Relaxed point defects in BeGeN2 (I-42d)

Each is one defect in a periodic cell, named by the atoms that it adds and removes. Nearby atoms may have rearranged, and its site needn't be the most stable one. Unless it was free, the lattice is the bulk crystal's, which may come from another functional.

One N vacancy (Be32Ge32N63, net moment 1 μB), relaxed in r2SCAN:
127
Lattice="8.3545 8.3545 0 -8.3545 8.3545 0 0 -8.3545 8.4289" pbc="T T T"
Ge -2.088 2.088 0.006
Be -4.177 4.179 0
Ge -6.253 6.274 0.02
Be -4.189 8.357 0.003
Be 0.001 8.354 0
Ge -2.091 10.442 0.001
Ge 2.092 10.442 0.001
Be 0.005 12.527 0.004
Ge 1.999 2.02 0.061
N 3.213 3.129 1.044
N -3.207 5.224 1.049
N 7.398 7.324 1.034
N -0.957 3.119 1.074
N 0.972 5.224 1.054
N 5.147 5.219 1.059
N -5.141 7.315 1.063
N -0.968 7.311 1.055
N 3.211 7.31 1.053
N -3.205 9.399 1.054
N 0.973 9.399 1.054
N 5.149 9.399 1.054
N -0.968 11.486 1.053
N 3.211 11.488 1.054
N 0.972 13.574 1.054
Ge 1.999 0.069 2.047
Be -4.179 2.091 2.109
Be 4.165 2.086 2.104
Ge -6.263 4.178 2.11
Ge -2.101 4.196 2.111
Ge 2.102 4.169 2.087
Be -8.336 6.26 2.122
Be -4.19 6.282 2.113
Be 0.005 6.27 2.103
Be 4.177 6.264 2.107
Ge -2.091 8.356 2.107
Ge 2.092 8.355 2.107
Ge 6.266 8.355 2.101
Be 0.001 10.443 2.107
Ge -2.088 12.524 2.111
Be -0.13 2.236 2.276
N 1.046 -1.159 3.188
N -1.028 1.112 3.154
N 3.132 1.125 3.162
N -3.127 3.059 3.162
N 1.038 3.063 3.162
N 5.223 3.055 3.163
N -5.215 5.292 3.162
N -1.042 5.301 3.162
N 3.131 5.291 3.16
N 7.308 5.295 3.158
N -3.131 7.235 3.162
N 1.048 7.237 3.161
N 5.231 7.239 3.158
N -1.042 9.473 3.16
N 3.137 9.474 3.159
N 1.045 11.413 3.161
Ge 0.002 -4.174 4.216
Be -2.084 -2.09 4.216
Ge -4.172 0.005 4.217
Ge 0.023 -0.023 4.215
Ge 4.161 0.002 4.197
Be -6.262 2.092 4.215
Be -2.101 2.095 4.233
Be 2.101 2.074 4.214
Ge -4.178 4.176 4.219
Ge 0 4.193 4.226
Ge 4.18 4.175 4.214
Be -6.263 6.265 4.213
Be -2.094 6.272 4.213
Be 2.098 6.269 4.208
Ge 0.004 8.36 4.213
Be -2.088 10.441 4.215
N 1.122 -3.133 5.268
N -1.121 -1.042 5.271
N 3.06 -1.044 5.269
N 1.122 1.043 5.268
N 5.298 1.037 5.268
N -3.056 1.052 5.268
N -5.294 3.132 5.267
N -1.114 3.133 5.267
N 3.062 3.133 5.272
N 7.234 3.13 5.265
N -3.054 5.222 5.268
N 1.13 5.222 5.268
N 5.297 5.222 5.268
N -1.114 7.31 5.269
N 3.062 7.31 5.264
N 1.122 9.4 5.268
Ge 0.023 -6.243 6.321
Be -2.084 -4.176 6.32
Be 2.091 -4.176 6.323
Ge -4.174 -2.086 6.323
Ge 0.002 -2.092 6.321
Be -6.254 0.014 6.322
Be -2.088 0.002 6.321
Be 2.092 -0.003 6.321
Ge -4.193 2.086 6.339
Ge 0.004 2.083 6.323
Ge 4.183 2.084 6.319
Be -2.094 4.171 6.323
Be 2.098 4.174 6.329
Ge -4.178 6.267 6.317
Ge 0 6.25 6.31
Be -2.101 8.348 6.303
N 1.046 -5.107 7.349
N -1.046 -3.207 7.378
N 3.139 -3.203 7.374
N -3.131 -0.967 7.373
N 1.045 -0.97 7.375
N 5.228 -0.971 7.374
N -5.223 0.964 7.374
N -1.042 0.97 7.376
N 3.137 0.969 7.377
N 7.326 0.976 7.382
N -3.131 3.208 7.374
N 1.048 3.206 7.375
N 5.231 3.204 7.379
N -1.042 5.142 7.374
N 3.131 5.152 7.376
N 1.038 7.38 7.374
Be -0.13 8.208 8.26
Be 0.019 -4.171 8.414
Ge -2.088 -2.081 8.425
Ge 2.091 -2.089 8.426
Be 4.176 -0.002 8.427
Be -4.19 4.161 8.424
Ge -2.101 6.247 8.425
